Relaxed structures from a DFT study of Si on Mo's site at the 1/2⟨111⟩ edge dislocation in Mo (Im-3m)

They can include metastable forms and reference structures, such as a clean host or a free molecule. Learned potentials proposed many of the starting structures, and made any amorphous part.

The defect in the dipole's cell (Mo608Si), relaxed in PBEsol with the first 427 atoms held:
609
Lattice="39.4671 0 0 0.48 30.9928 -2.5555 0 0 7.6665" pbc="T T T"
Mo 0.737 15.525 -1.279
Mo 3.352 15.666 -1.283
Mo 16.553 15.688 -1.271
Mo 5.978 15.79 -1.285
Mo 13.926 15.808 -1.269
Mo 8.623 15.868 -1.281
Mo 11.278 15.875 -1.274
Mo 29.684 19.533 -1.282
Mo 27.104 19.623 -1.289
Mo 32.266 19.604 -1.273
Mo 24.531 19.795 -1.278
Mo 34.839 19.768 -1.281
Mo 37.435 19.928 -1.289
Mo 21.933 19.953 -1.27
Mo 0.596 20.058 -1.292
Mo 19.305 20.083 -1.265
Mo 3.249 20.169 -1.292
Mo 16.651 20.191 -1.264
Mo 5.921 20.255 -1.288
Mo 8.605 20.305 -1.281
Mo 11.294 20.31 -1.274
Mo 13.979 20.27 -1.267
Mo 27.971 24.166 -1.327
Mo 25.057 24.304 -1.307
Mo 22.265 24.427 -1.293
Mo 37.087 24.398 -1.264
Mo 19.516 24.539 -1.283
Mo 39.84 24.508 -1.276
Mo 3.116 24.606 -1.279
Mo 16.776 24.633 -1.279
Mo 5.853 24.684 -1.278
Mo 8.585 24.732 -1.278
Mo 11.314 24.739 -1.277
Mo 14.043 24.704 -1.277
Mo 28.253 28.445 -1.284
Mo 31.094 28.434 -1.273
Mo 33.944 28.545 -1.273
Mo 25.401 28.574 -1.285
Mo 22.545 28.731 -1.287
Mo 36.798 28.696 -1.271
Mo 39.632 28.833 -1.274
Mo 19.711 28.874 -1.284
Mo 2.982 28.958 -1.275
Mo 16.897 29.002 -1.282
Mo 5.782 29.067 -1.276
Mo 8.563 29.141 -1.276
Mo 14.105 29.103 -1.283
Mo 11.332 29.156 -1.281
Mo 31.349 24.154 -1.236
Mo 34.287 24.279 -1.249
Mo 7.921 9.15 -0.061
Mo 0.536 0.027 -0.001
Mo 17.433 0.123 -0.001
Mo 3.369 0.162 -0.002
Mo 6.193 0.287 -0.003
Mo 14.602 0.259 -0.001
Mo 8.998 0.365 -0.001
Mo 11.792 0.355 -0.001
Mo 37.024 4.211 -0.005
Mo 0.342 4.321 -0.009
Mo 3.151 4.448 -0.015
Mo 6.005 4.602 -0.018
Mo 14.806 4.567 0.015
Mo 11.882 4.737 0
Mo 8.942 4.756 -0.001
Mo 36.887 8.604 0.007
Mo 39.581 8.703 0.005
Mo 2.783 8.817 0
Mo 5.402 8.957 -0.021
Mo 10.372 9.237 0.008
Mo 36.768 13.08 0.011
Mo 39.395 13.207 0.009
Mo 2.541 13.349 0.006
Mo 5.145 13.5 0.004
Mo 7.76 13.626 0.002
Mo 13.021 13.609 -0.001
Mo 10.391 13.67 0
Mo 34.056 17.456 -0.006
Mo 36.662 17.604 -0.008
Mo 39.271 17.75 -0.011
Mo 2.426 17.883 -0.013
Mo 18.353 17.864 0.012
Mo 5.066 17.995 -0.012
Mo 15.719 17.981 0.014
Mo 7.724 18.072 -0.007
Mo 10.396 18.096 0.002
Mo 13.065 18.064 0.01
Mo 28.889 21.777 -0.039
Mo 31.322 21.8 0.047
Mo 26.404 21.953 -0.046
Mo 33.816 21.99 0.031
Mo 23.836 22.123 -0.01
Mo 36.407 22.143 0.001
Mo 21.19 22.253 0.002
Mo 39.064 22.264 -0.007
Mo 2.286 22.367 -0.008
Mo 15.813 22.448 0.007
Mo 18.508 22.36 0.006
Mo 4.986 22.452 -0.007
Mo 7.693 22.509 -0.004
Mo 10.401 22.529 0.001
Mo 13.109 22.507 0.004
Mo 30.154 26.221 -0.002
Mo 27.205 26.314 -0.014
Mo 33.105 26.345 0.016
Mo 24.314 26.489 -0.017
Mo 35.979 26.508 0.014
Mo 21.483 26.634 -0.013
Mo 38.8 26.642 0.008
Mo 2.124 26.756 0.004
Mo 18.688 26.756 -0.007
Mo 4.898 26.854 0.002
Mo 7.657 26.924 0.001
Mo 10.407 26.95 0
Mo 13.156 26.926 -0.003
Mo 15.914 26.857 -0.004
Mo 32.944 30.681 0
Mo 35.763 30.797 -0.001
Mo 38.594 30.931 -0.001
Mo 12.836 9.119 0.058
Mo 4.847 6.682 1.25
Mo 7.726 6.818 1.226
Mo 26.007 24.257 1.242
Mo 36.157 2.006 1.274
Mo 38.969 2.127 1.272
Mo 2.33 2.26 1.269
Mo 5.179 2.408 1.269
Mo 8.033 2.543 1.271
Mo 13.721 2.477 1.281
Mo 10.875 2.571 1.279
Mo 36.044 6.367 1.277
Mo 38.785 6.46 1.275
Mo 2.066 6.567 1.267
Mo 14.068 6.742 1.31
Mo 11.056 6.852 1.3
Mo 35.934 10.801 1.29
Mo 38.594 10.906 1.29
Mo 1.764 11.03 1.288
Mo 4.369 11.178 1.281
Mo 6.945 11.353 1.271
Mo 12.107 11.42 1.286
Mo 9.524 11.462 1.274
Mo 35.846 15.293 1.283
Mo 38.463 15.43 1.279
Mo 1.608 15.573 1.275
Mo 4.225 15.71 1.271
Mo 6.857 15.822 1.271
Mo 14.804 15.772 1.287
Mo 9.509 15.879 1.276
Mo 12.163 15.86 1.284
Mo 30.546 19.54 1.279
Mo 27.963 19.579 1.267
Mo 25.39 19.734 1.272
Mo 33.125 19.651 1.282
Mo 35.701 19.825 1.271
Mo 22.803 19.905 1.283
Mo 20.184 20.042 1.288
Mo 38.308 19.973 1.265
Mo 1.477 20.097 1.264
Mo 4.138 20.201 1.263
Mo 14.872 20.248 1.29
Mo 17.538 20.157 1.291
Mo 6.814 20.276 1.27
Mo 9.502 20.311 1.276
Mo 12.19 20.302 1.284
Mo 29.027 24.149 1.255
Mo 32.351 24.185 1.327
Mo 35.228 24.321 1.302
Mo 23.188 24.387 1.257
Mo 38.007 24.436 1.286
Mo 1.288 24.542 1.279
Mo 20.43 24.503 1.27
Mo 4.029 24.635 1.277
Mo 17.689 24.604 1.276
Mo 6.765 24.704 1.276
Mo 9.495 24.739 1.278
Mo 12.223 24.732 1.278
Mo 14.953 24.684 1.278
Mo 29.2 28.429 1.274
Mo 26.354 28.522 1.272
Mo 32.042 28.46 1.282
Mo 34.896 28.595 1.284
Mo 23.495 28.68 1.269
Mo 37.745 28.743 1.284
Mo 20.653 28.828 1.27
Mo 1.106 28.876 1.282
Mo 3.917 28.997 1.28
Mo 17.833 28.961 1.272
Mo 6.712 29.097 1.28
Mo 12.255 29.145 1.275
Mo 15.033 29.074 1.272
Mo 9.486 29.154 1.278
Mo 37.95 4.246 2.55
Mo 1.275 4.361 2.545
Mo 4.096 4.495 2.539
Mo 6.971 4.659 2.537
Mo 6.254 9.014 2.521
Mo 8.748 9.203 2.507
Mo 34.926 17.504 2.549
Mo 37.531 17.654 2.547
Mo 0.676 17.796 2.544
Mo 3.303 17.923 2.542
Mo 5.95 18.025 2.544
Mo 29.695 21.763 2.547
Mo 27.233 21.879 2.495
Mo 24.703 22.072 2.538
Mo 0.491 22.3 2.548
Mo 3.185 22.398 2.547
Mo 5.887 22.475 2.549
Mo 25.269 26.432 2.539
Mo 22.421 26.589 2.541
Mo 19.617 26.718 2.547
Mo 1.48 0.072 2.554
Mo 4.312 0.206 2.554
Mo 15.544 0.216 2.554
Mo 7.13 0.321 2.553
Mo 12.727 0.331 2.556
Mo 9.93 0.373 2.554
Mo 35.176 4.148 2.552
Mo 12.871 4.684 2.567
Mo 9.923 4.78 2.555
Mo 37.787 8.635 2.562
Mo 1.008 8.739 2.56
Mo 3.665 8.86 2.552
Mo 13.665 9.045 2.599
Mo 11.18 9.222 2.593
Mo 37.646 13.12 2.566
Mo 0.801 13.253 2.564
Mo 3.409 13.399 2.561
Mo 6.015 13.547 2.559
Mo 13.892 13.569 2.553
Mo 8.635 13.652 2.557
Mo 11.269 13.661 2.556
Mo 32.312 17.377 2.552
Mo 19.227 17.82 2.566
Mo 16.6 17.945 2.569
Mo 13.952 18.041 2.567
Mo 8.614 18.086 2.55
Mo 11.287 18.092 2.56
Mo 32.148 21.854 2.614
Mo 34.668 22.046 2.574
Mo 22.076 22.214 2.556
Mo 37.289 22.186 2.553
Mo 19.405 22.326 2.561
Mo 16.712 22.421 2.562
Mo 8.596 22.52 2.553
Mo 11.304 22.526 2.557
Mo 14.012 22.491 2.56
Mo 31.135 26.246 2.554
Mo 28.195 26.261 2.554
Mo 34.071 26.401 2.572
Mo 36.924 26.555 2.568
Mo 39.732 26.682 2.562
Mo 3.05 26.791 2.558
Mo 16.837 26.826 2.55
Mo 5.819 26.882 2.557
Mo 8.574 26.938 2.556
Mo 11.323 26.948 2.554
Mo 14.074 26.907 2.552
Mo 33.881 30.716 2.556
Mo 36.706 30.841 2.555
Mo 39.539 30.976 2.555
Mo 34.292 1.935 3.829
Mo 37.092 2.045 3.829
Mo 0.443 2.17 3.827
Mo 3.277 2.308 3.824
Mo 14.674 2.425 3.839
Mo 6.132 2.458 3.825
Mo 8.98 2.568 3.826
Mo 11.822 2.555 3.837
Mo 36.957 6.397 3.832
Mo 0.233 6.494 3.828
Mo 2.987 6.605 3.816
Mo 5.788 6.724 3.801
Mo 8.73 6.847 3.791
Mo 36.823 10.834 3.845
Mo 39.476 10.945 3.845
Mo 2.636 11.076 3.842
Mo 5.231 11.236 3.833
Mo 7.805 11.399 3.826
Mo 12.967 11.376 3.841
Mo 10.387 11.468 3.835
Mo 34.094 15.213 3.839
Mo 36.719 15.337 3.837
Mo 39.334 15.478 3.833
Mo 2.48 15.62 3.828
Mo 15.679 15.732 3.841
Mo 5.101 15.752 3.825
Mo 7.739 15.848 3.828
Mo 13.045 15.837 3.841
Mo 10.394 15.881 3.835
Mo 28.822 19.548 3.825
Mo 31.406 19.565 3.838
Mo 26.245 19.673 3.825
Mo 33.982 19.707 3.835
Mo 23.668 19.852 3.836
Mo 36.566 19.879 3.825
Mo 21.06 19.999 3.843
Mo 39.184 20.016 3.82
Mo 2.362 20.134 3.819
Mo 18.423 20.121 3.846
Mo 5.028 20.23 3.821
Mo 15.762 20.221 3.846
Mo 7.709 20.293 3.827
Mo 10.398 20.313 3.834
Mo 13.085 20.288 3.841
Mo 30.25 24.149 3.846
Mo 26.979 24.205 3.786
Mo 24.119 24.346 3.808
Mo 21.346 24.466 3.824
Mo 38.925 24.473 3.838
Mo 2.202 24.575 3.833
Mo 18.602 24.572 3.83
Mo 4.942 24.661 3.832
Mo 7.675 24.72 3.832
Mo 10.405 24.741 3.833
Mo 13.133 24.72 3.833
Mo 15.864 24.66 3.832
Mo 30.148 28.426 3.835
Mo 27.305 28.478 3.828
Mo 32.991 28.498 3.837
Mo 24.448 28.627 3.825
Mo 35.848 28.646 3.84
Mo 21.598 28.781 3.825
Mo 38.689 28.789 3.839
Mo 2.045 28.918 3.836
Mo 18.771 28.919 3.827
Mo 4.851 29.034 3.835
Mo 15.964 29.04 3.828
Mo 7.638 29.122 3.835
Mo 13.179 29.128 3.829
Mo 10.409 29.159 3.832
Mo 12.106 6.833 3.881
Mo 33.33 24.232 3.87
Mo 36.161 24.359 3.853
Mo 2.425 0.117 5.11
Mo 5.254 0.248 5.109
Mo 16.488 0.17 5.109
Mo 8.065 0.348 5.109
Mo 13.663 0.298 5.111
Mo 10.86 0.369 5.109
Mo 36.099 4.179 5.106
Mo 38.878 4.283 5.103
Mo 2.211 4.403 5.099
Mo 5.047 4.546 5.093
Mo 13.843 4.626 5.127
Mo 7.948 4.712 5.099
Mo 10.895 4.772 5.108
Mo 38.685 8.668 5.117
Mo 1.898 8.776 5.114
Mo 4.54 8.907 5.101
Mo 7.095 9.082 5.061
Mo 9.574 9.234 5.087
Mo 35.888 13.042 5.121
Mo 38.521 13.163 5.121
Mo 1.672 13.3 5.119
Mo 4.277 13.45 5.115
Mo 14.762 13.523 5.107
Mo 6.886 13.59 5.114
Mo 12.146 13.64 5.111
Mo 9.513 13.667 5.112
Mo 33.185 17.413 5.106
Mo 35.794 17.554 5.105
Mo 38.4 17.703 5.101
Mo 1.55 17.84 5.099
Mo 17.478 17.906 5.124
Mo 4.184 17.96 5.098
Mo 14.837 18.013 5.123
Mo 6.836 18.051 5.101
Mo 9.504 18.094 5.109
Mo 12.177 18.081 5.118
Mo 28.059 21.819 5.053
Mo 30.495 21.768 5.135
Mo 25.558 22.018 5.081
Mo 35.532 22.096 5.119
Mo 22.958 22.17 5.108
Mo 38.174 22.226 5.106
Mo 1.388 22.334 5.103
Mo 20.299 22.291 5.116
Mo 4.085 22.426 5.103
Mo 17.611 22.392 5.118
Mo 6.79 22.494 5.105
Mo 9.499 22.527 5.11
Mo 12.207 22.519 5.113
Mo 14.913 22.471 5.117
Mo 29.181 26.228 5.112
Mo 32.129 26.291 5.121
Mo 26.233 26.372 5.093
Mo 23.365 26.541 5.095
Mo 35.029 26.457 5.126
Mo 37.864 26.6 5.121
Mo 1.196 26.72 5.116
Mo 20.548 26.677 5.101
Mo 3.974 26.824 5.113
Mo 17.761 26.792 5.105
Mo 6.739 26.905 5.112
Mo 9.491 26.947 5.111
Mo 12.239 26.94 5.108
Mo 14.993 26.884 5.107
Mo 32.009 30.654 5.112
Mo 34.821 30.755 5.111
Mo 37.65 30.886 5.111
Mo 12.011 9.179 5.168
Mo 32.975 21.922 5.159
Mo 6.746 6.771 6.35
Mo 35.223 1.969 6.385
Mo 38.03 2.085 6.383
Mo 1.385 2.214 6.382
Mo 4.227 2.357 6.38
Mo 15.628 2.372 6.396
Mo 7.084 2.505 6.384
Mo 12.77 2.521 6.391
Mo 9.927 2.575 6.386
Mo 37.871 6.428 6.387
Mo 1.149 6.53 6.381
Mo 3.913 6.644 6.367
Mo 13.098 6.794 6.433
Mo 9.837 6.851 6.375
Mo 37.71 10.868 6.401
Mo 0.888 10.987 6.401
Mo 3.505 11.125 6.396
Mo 6.089 11.297 6.385
Mo 13.826 11.325 6.396
Mo 8.665 11.438 6.381
Mo 11.248 11.452 6.396
Mo 34.971 15.251 6.394
Mo 37.592 15.383 6.391
Mo 19.166 15.547 -1.275
Mo 26 4.096 0.005
Mo 28.738 4.067 -0.002
Mo 31.496 4.065 -0.002
Mo 34.252 4.121 -0.004
Mo 23.242 4.18 0.004
Mo 20.465 4.285 0.007
Mo 17.658 4.412 0.012
Mo 26.064 8.508 0.001
Mo 28.757 8.475 0.012
Mo 31.471 8.481 0.002
Mo 34.183 8.527 0.007
Mo 23.384 8.579 -0.036
Mo 20.675 8.673 -0.009
Mo 18.003 8.784 -0.007
Mo 15.367 8.925 0.016
Mo 28.773 12.894 -0.009
Mo 31.455 12.914 0.004
Mo 23.474 13.047 -0.017
Mo 26.12 12.955 -0.012
Mo 34.12 12.976 0.009
Mo 20.848 13.175 -0.012
Mo 18.235 13.318 -0.009
Mo 15.632 13.473 -0.004
Mo 28.802 17.337 -0.002
Mo 31.436 17.349 -0.004
Mo 26.178 17.431 -0.001
Mo 23.574 17.573 0.004
Mo 20.968 17.729 0.008
Mo 30.146 30.627 -0.001
Mo 27.348 30.67 -0.003
Mo 24.532 30.782 0.001
Mo 21.698 30.926 -0.002
Mo 30.585 1.85 1.275
Mo 25.041 1.934 1.282
Mo 27.82 1.854 1.277
Mo 33.362 1.905 1.274
Mo 22.242 2.038 1.285
Mo 19.425 2.173 1.285
Mo 16.581 2.319 1.284
Mo 25.121 6.318 1.278
Mo 27.847 6.272 1.279
Mo 30.574 6.264 1.277
Mo 33.306 6.298 1.277
Mo 22.39 6.4 1.278
Mo 19.65 6.498 1.283
Mo 16.889 6.612 1.295
Mo 27.878 10.697 1.272
Mo 30.566 10.688 1.277
Mo 33.256 10.725 1.285
Mo 22.536 10.841 1.261
Mo 25.2 10.752 1.264
Mo 19.891 10.954 1.264
Mo 17.27 11.092 1.269
Mo 14.682 11.264 1.28
Mo 27.91 15.141 1.268
Mo 30.561 15.12 1.276
Mo 25.268 15.217 1.267
Mo 33.214 15.18 1.283
Mo 22.646 15.357 1.273
Mo 20.037 15.496 1.278
Mo 17.426 15.642 1.284
Mo 21.577 8.64 2.534
Mo 24.258 8.553 2.542
Mo 27.004 12.93 2.545
Mo 24.352 13.016 2.538
Mo 21.729 13.12 2.544
Mo 19.105 13.269 2.545
Mo 18.379 0.076 2.554
Mo 24.161 4.147 2.558
Mo 26.914 4.081 2.559
Mo 29.661 4.054 2.554
Mo 32.414 4.079 2.553
Mo 21.404 4.257 2.564
Mo 18.596 4.366 2.565
Mo 15.765 4.511 2.571
Mo 26.941 8.495 2.578
Mo 29.665 8.472 2.555
Mo 32.373 8.492 2.562
Mo 35.089 8.55 2.561
Mo 18.889 8.745 2.55
Mo 16.238 8.874 2.561
Mo 29.672 12.901 2.553
Mo 32.345 12.928 2.562
Mo 35.005 13.007 2.566
Mo 16.5 13.421 2.551
Mo 29.682 17.332 2.553
Mo 27.051 17.388 2.554
Mo 24.441 17.526 2.558
Mo 21.839 17.676 2.562
Mo 28.282 30.646 2.554
Mo 31.074 30.639 2.556
Mo 25.473 30.742 2.554
Mo 22.643 30.877 2.556
Mo 25.97 1.901 3.836
Mo 28.738 1.85 3.833
Mo 31.51 1.861 3.83
Mo 23.178 2 3.838
Mo 20.365 2.127 3.84
Mo 17.532 2.269 3.84
Mo 26.034 6.294 3.831
Mo 28.755 6.265 3.83
Mo 31.483 6.272 3.835
Mo 34.219 6.318 3.833
Mo 23.322 6.394 3.847
Mo 20.563 6.462 3.832
Mo 17.816 6.575 3.846
Mo 26.093 10.732 3.817
Mo 28.775 10.688 3.826
Mo 31.463 10.694 3.839
Mo 34.15 10.747 3.843
Mo 23.437 10.787 3.828
Mo 20.771 10.915 3.816
Mo 18.142 11.041 3.824
Mo 15.54 11.204 3.83
Mo 28.79 15.12 3.827
Mo 31.448 15.133 3.834
Mo 26.145 15.188 3.822
Mo 23.519 15.307 3.824
Mo 20.905 15.45 3.832
Mo 18.296 15.594 3.837
Mo 15.016 6.694 3.859
Mo 19.327 0.03 5.109
Mo 25.082 4.117 5.114
Mo 27.834 4.064 5.114
Mo 30.578 4.057 5.11
Mo 33.334 4.098 5.109
Mo 22.317 4.212 5.115
Mo 19.532 4.325 5.119
Mo 16.712 4.459 5.125
Si 25.163 8.528 5.106
Mo 27.872 8.483 5.115
Mo 30.566 8.473 5.114
Mo 33.286 8.508 5.116
Mo 22.458 8.61 5.095
Mo 35.984 8.576 5.118
Mo 19.782 8.707 5.101
Mo 17.111 8.828 5.111
Mo 14.515 8.981 5.138
Mo 27.893 12.916 5.103
Mo 30.564 12.903 5.112
Mo 33.234 12.95 5.119
Mo 25.234 12.986 5.096
Mo 22.594 13.093 5.096
Mo 19.975 13.221 5.099
Mo 17.366 13.369 5.104
Mo 30.557 17.332 5.109
Mo 27.925 17.358 5.109
Mo 25.309 17.473 5.113
Mo 22.706 17.626 5.117
Mo 20.1 17.771 5.12
Mo 29.213 30.634 5.111
Mo 26.411 30.7 5.108
Mo 23.587 30.83 5.111
Mo 20.75 30.971 5.11
Mo 29.665 1.844 6.387
Mo 26.895 1.875 6.392
Mo 32.434 1.881 6.385
Mo 24.111 1.964 6.393
Mo 21.309 2.086 6.394
Mo 18.479 2.219 6.396
Mo 24.209 6.339 6.393
Mo 26.922 6.303 6.378
Mo 29.666 6.261 6.392
Mo 32.392 6.284 6.387
Mo 35.133 6.34 6.389
Mo 21.478 6.431 6.393
Mo 18.734 6.536 6.394
Mo 15.957 6.653 6.412
Mo 26.965 10.686 6.367
Mo 29.67 10.687 6.39
Mo 32.358 10.705 6.392
Mo 24.307 10.783 6.377
Mo 35.045 10.773 6.401
Mo 21.652 10.875 6.375
Mo 19.015 10.996 6.373
Mo 16.404 11.145 6.383
Mo 29.678 15.117 6.383
Mo 27.026 15.159 6.379
Mo 32.331 15.152 6.392
Mo 24.392 15.263 6.38
Mo 21.778 15.397 6.385

The defect in the perfect supercell (Mo215Si), relaxed in PBEsol with the first 40 atoms held:
216
Lattice="21.6841 0 0 10.8421 19.9182 3.8332 0 0 7.6665" pbc="T T T"
Mo 13.553 0 0
Mo 14.456 0 2.556
Mo 14.456 8.853 2.556
Mo 9.035 13.279 2.556
Mo 11.746 13.279 2.556
Mo 14.456 13.279 2.556
Mo 17.167 13.279 2.556
Mo 13.553 2.213 3.833
Mo 13.553 6.639 3.833
Mo 13.553 11.066 3.833
Mo 21.684 15.492 3.833
Mo 24.395 15.492 3.833
Mo 27.105 15.492 3.833
Mo 12.649 0 5.111
Mo 12.649 8.853 5.111
Mo 9.939 13.279 5.111
Mo 12.649 13.279 5.111
Mo 15.36 13.279 5.111
Mo 18.07 13.279 5.111
Mo 23.491 17.705 5.111
Mo 26.202 17.705 5.111
Mo 11.746 11.066 6.389
Mo 14.456 11.066 6.389
Mo 19.877 15.492 6.389
Mo 22.588 15.492 6.389
Mo 25.298 15.492 6.389
Mo 28.009 15.492 6.389
Mo 13.553 8.853 7.667
Mo 10.842 13.279 7.667
Mo 13.553 13.279 7.667
Mo 16.263 13.279 7.667
Mo 24.395 17.705 7.667
Mo 12.649 11.066 8.944
Mo 15.36 11.066 8.944
Mo 20.781 15.492 8.944
Mo 23.491 15.492 8.944
Mo 26.202 15.492 8.944
Mo 28.912 15.492 8.944
Mo 22.588 17.705 10.222
Mo 25.298 17.705 10.222
Mo 2.712 0.001 0
Mo 5.419 0.004 0.003
Mo 8.128 0.003 0
Mo 10.841 0.001 0.001
Mo 18.977 0.003 0
Mo 1.805 2.21 1.283
Mo 4.495 2.241 1.266
Mo 7.226 2.212 1.284
Mo 9.934 2.217 1.277
Mo 12.651 2.212 1.279
Mo 15.36 2.213 1.278
Mo 18.074 2.216 1.274
Mo 20.783 2.216 1.28
Mo 7.226 6.637 1.283
Mo 9.934 6.637 1.277
Mo 12.651 6.64 1.279
Mo 15.36 6.64 1.278
Mo 20.784 6.637 1.279
Mo 23.491 6.639 1.281
Mo 22.608 4.426 2.529
Mo 0.906 0.006 2.554
Mo 3.616 0.003 2.56
Mo 6.312 0.014 2.555
Mo 9.033 0 2.558
Mo 11.743 0.002 2.555
Mo 17.168 0.001 2.555
Mo 19.881 0.003 2.556
Mo 3.617 4.426 2.565
Mo 6.313 4.428 2.57
Mo 9.03 4.426 2.556
Mo 11.745 4.426 2.557
Mo 14.456 4.426 2.556
Mo 17.174 4.427 2.552
Mo 19.882 4.427 2.554
Mo 6.313 8.838 2.553
Mo 22.59 8.846 2.554
Mo 25.298 8.85 2.558
Mo 9.032 8.851 2.557
Mo 11.745 8.851 2.555
Mo 17.169 8.851 2.555
Mo 19.882 8.851 2.554
Mo 22.587 13.276 2.556
Mo 28.008 13.276 2.556
Mo 2.71 2.213 3.835
Mo 5.419 2.215 3.836
Mo 8.127 2.215 3.834
Mo 10.841 2.214 3.834
Mo 16.265 2.214 3.833
Mo 18.978 2.215 3.833
Mo 21.687 2.215 3.832
Mo 5.419 6.638 3.835
Mo 8.127 6.638 3.834
Mo 10.841 6.639 3.834
Mo 16.265 6.639 3.832
Mo 18.978 6.638 3.833
Mo 21.686 6.638 3.83
Mo 24.396 6.64 3.832
Mo 8.129 11.063 3.833
Mo 10.841 11.064 3.834
Mo 16.264 11.065 3.833
Mo 18.976 11.064 3.834
Mo 21.684 11.068 3.836
Mo 24.394 11.056 3.833
Mo 27.105 11.066 3.831
Mo 10.843 15.493 3.835
Mo 13.554 15.494 3.834
Mo 16.263 15.493 3.834
Mo 18.973 15.493 3.834
Mo 29.817 15.493 3.833
Mo 1.807 0.003 5.109
Mo 4.516 0.006 5.113
Mo 7.223 0.002 5.112
Mo 9.937 0.001 5.112
Mo 15.361 0.001 5.112
Mo 18.073 0.001 5.11
Mo 20.793 0.015 5.114
Mo 4.497 4.427 5.138
Mo 7.223 4.426 5.112
Mo 9.932 4.426 5.115
Mo 12.65 4.426 5.111
Mo 15.361 4.426 5.11
Mo 18.076 4.427 5.11
Mo 20.793 4.425 5.097
Mo 23.488 4.427 5.102
Mo 7.224 8.85 5.111
Mo 20.793 8.839 5.112
Mo 23.489 8.85 5.107
Mo 26.2 8.847 5.112
Mo 9.937 8.852 5.112
Mo 15.362 8.851 5.112
Mo 18.073 8.853 5.109
Mo 7.228 13.279 5.111
Mo 20.781 13.276 5.111
Mo 23.492 13.28 5.111
Mo 26.201 13.277 5.11
Mo 9.942 17.709 5.112
Mo 12.65 17.71 5.112
Mo 15.36 17.709 5.11
Mo 18.07 17.708 5.11
Mo 20.779 17.705 5.111
Mo 28.913 17.706 5.111
Mo 3.615 2.213 6.385
Mo 6.322 2.216 6.388
Mo 9.031 2.215 6.391
Mo 11.746 2.213 6.389
Mo 14.455 2.212 6.388
Mo 17.172 2.216 6.389
Mo 19.88 2.216 6.384
Mo 22.608 2.237 6.402
Mo 3.616 6.643 6.384
Mo 6.322 6.638 6.387
Mo 9.031 6.637 6.392
Mo 11.746 6.64 6.389
Mo 14.455 6.641 6.388
Mo 17.172 6.636 6.389
Mo 19.88 6.641 6.383
Mo 22.61 6.612 6.4
Mo 6.321 11.062 6.388
Mo 9.034 11.065 6.388
Mo 17.168 11.066 6.389
Mo 19.877 11.063 6.389
Mo 22.588 11.063 6.39
Mo 25.298 11.061 6.387
Mo 9.035 15.492 6.389
Mo 11.747 15.494 6.39
Mo 14.455 15.491 6.388
Mo 17.166 15.495 6.389
Mo 0.001 0.003 7.665
Mo 16.264 0.001 7.666
Si 2.711 4.426 7.667
Mo 5.428 4.426 7.673
Mo 8.124 4.426 7.671
Mo 10.845 4.426 7.668
Mo 13.553 4.426 7.667
Mo 16.261 4.427 7.665
Mo 18.982 4.426 7.662
Mo 21.677 4.427 7.66
Mo 5.42 8.85 7.668
Mo 18.977 8.85 7.666
Mo 21.686 8.849 7.664
Mo 8.128 8.85 7.667
Mo 10.841 8.851 7.668
Mo 16.265 8.852 7.666
Mo 24.394 8.851 7.667
Mo 8.131 13.278 7.667
Mo 18.975 13.278 7.665
Mo 21.684 13.278 7.666
Mo 24.394 13.277 7.666
Mo 27.105 13.278 7.665
Mo 10.842 17.705 7.669
Mo 13.553 17.715 7.667
Mo 16.264 17.703 7.663
Mo 18.971 17.707 7.666
Mo 21.684 17.706 7.667
Mo 27.106 17.707 7.666
Mo 29.819 17.708 7.667
Mo 4.497 6.615 8.931
Mo 18.075 6.638 8.942
Mo 7.228 11.064 8.944
Mo 9.938 11.065 8.945
Mo 18.071 11.065 8.945
Mo 20.784 11.061 8.945
Mo 23.491 11.062 8.945
Mo 26.201 11.063 8.944
Mo 9.94 15.495 8.944
Mo 12.65 15.491 8.946
Mo 15.36 15.495 8.944
Mo 18.071 15.491 8.945
Mo 19.877 13.28 10.221
Mo 25.297 13.28 10.22
Mo 11.747 17.708 10.223
Mo 14.457 17.709 10.222
Mo 17.164 17.71 10.221
Mo 19.876 17.706 10.222
Mo 28.009 17.706 10.222
Mo 30.72 17.707 10.223
